Relaxed point defects in As2Sr3Se2MgCd (P63mc)

Each is one defect in a periodic cell, named by the atoms that it adds and removes. Nearby atoms may have rearranged, and its site needn't be the most stable one. Unless it was free, the lattice is the bulk crystal's, which may come from another functional.

One Se vacancy (As28Cd14Mg14Se27Sr42), relaxed in r2SCAN+rVV10:
125
Lattice="11.0037 3.8118 0 -8.803 7.6236 0 0 0 29.5914" pbc="T T T"
Sr 2.201 1.27 1.882
Sr -4.401 5.082 1.884
Sr 0.001 5.083 1.884
Sr 4.401 5.082 1.886
Sr 8.803 5.083 1.882
Sr -2.201 8.894 1.884
Sr 2.2 8.894 1.882
Se 0.001 2.537 3.769
Se 4.393 2.537 3.773
Se 6.61 6.348 3.773
Se -6.606 6.355 3.769
Se -2.201 6.353 3.765
Se 2.201 6.362 3.773
Se 0.003 10.167 3.769
Sr -4.401 5.081 5.645
Sr 0.001 5.083 5.645
Sr 4.401 5.082 5.646
Sr -2.202 8.895 5.645
Sr 2.188 1.263 5.653
Sr 8.816 5.075 5.653
Sr 2.201 8.909 5.653
Se -2.198 3.808 7.45
Se 2.199 3.808 7.45
Se 6.607 3.812 7.45
Se -4.406 7.623 7.45
Se 0.002 7.628 7.45
Se 4.399 7.627 7.45
Sr 0 2.527 9.244
Sr -6.615 6.36 9.244
Sr 0.012 10.172 9.244
Sr 4.402 2.541 9.251
Sr -2.201 6.353 9.251
Sr 2.2 6.353 9.251
Sr 6.602 6.354 9.251
As 2.2 1.27 11.158
As -4.407 5.086 11.155
As -0.001 5.076 11.155
As 4.401 5.082 11.161
As 8.804 5.082 11.158
As -2.195 8.897 11.155
As 2.2 8.895 11.158
Mg 0 0 12.025
Mg -2.203 3.812 12.027
Mg 2.2 3.811 12.029
Mg 6.604 3.812 12.029
Mg -4.4 7.626 12.027
Mg 0.001 7.621 12.027
Mg 4.401 7.625 12.029
Cd 2.202 1.271 13.921
Cd -4.403 5.083 13.92
Cd 0 5.081 13.92
Cd 4.401 5.082 13.923
Cd 8.803 5.083 13.921
Cd -2.199 8.895 13.92
Cd 2.2 8.894 13.921
As 0 0 14.782
As -2.201 3.813 14.782
As 2.2 3.812 14.783
As 6.602 3.811 14.783
As -4.401 7.624 14.782
As 0 7.623 14.782
As 4.402 7.624 14.783
Sr 0 2.541 16.672
Sr 4.402 2.541 16.672
Sr -6.603 6.353 16.672
Sr -2.201 6.353 16.672
Sr 2.2 6.353 16.672
Sr 6.602 6.353 16.672
Sr 0 10.165 16.672
Se 2.201 1.271 18.556
Se -4.401 5.083 18.556
Se 0 5.082 18.556
Se 4.401 5.082 18.556
Se 8.803 5.082 18.556
Se -2.201 8.894 18.556
Se 2.201 8.894 18.556
Sr 0 2.541 20.436
Sr 4.402 2.541 20.436
Sr -6.602 6.353 20.436
Sr -2.201 6.353 20.436
Sr 2.201 6.353 20.436
Sr 6.602 6.353 20.436
Sr 0 10.165 20.436
Se 0 0 22.246
Se -2.201 3.812 22.246
Se 2.201 3.812 22.246
Se 6.602 3.812 22.246
Se -4.402 7.623 22.246
Se 0 7.624 22.246
Se 4.401 7.624 22.246
Sr 2.201 1.271 24.049
Sr -4.402 5.082 24.049
Sr 0 5.082 24.049
Sr 4.401 5.082 24.049
Sr 8.803 5.082 24.049
Sr -2.201 8.894 24.049
Sr 2.201 8.894 24.049
As 0 2.541 25.964
As 4.401 2.541 25.963
As -6.602 6.353 25.964
As -2.201 6.353 25.963
As 2.201 6.353 25.963
As 6.602 6.353 25.963
As 0 10.165 25.964
Mg 0 0 26.83
Mg -2.201 3.812 26.83
Mg 2.201 3.812 26.831
Mg 6.602 3.812 26.831
Mg -4.401 7.624 26.83
Mg 0 7.624 26.83
Mg 4.402 7.623 26.831
Cd 0 2.541 28.725
Cd 4.401 2.541 28.724
Cd -6.602 6.353 28.725
Cd -2.201 6.353 28.724
Cd 2.201 6.353 28.724
Cd 6.603 6.353 28.724
Cd 0 10.165 28.725
As 0 0 29.587
As -2.201 3.812 29.587
As 2.201 3.812 29.588
As 6.602 3.812 29.588
As -4.401 7.623 29.587
As -0.001 7.623 29.587
As 4.402 7.623 29.588
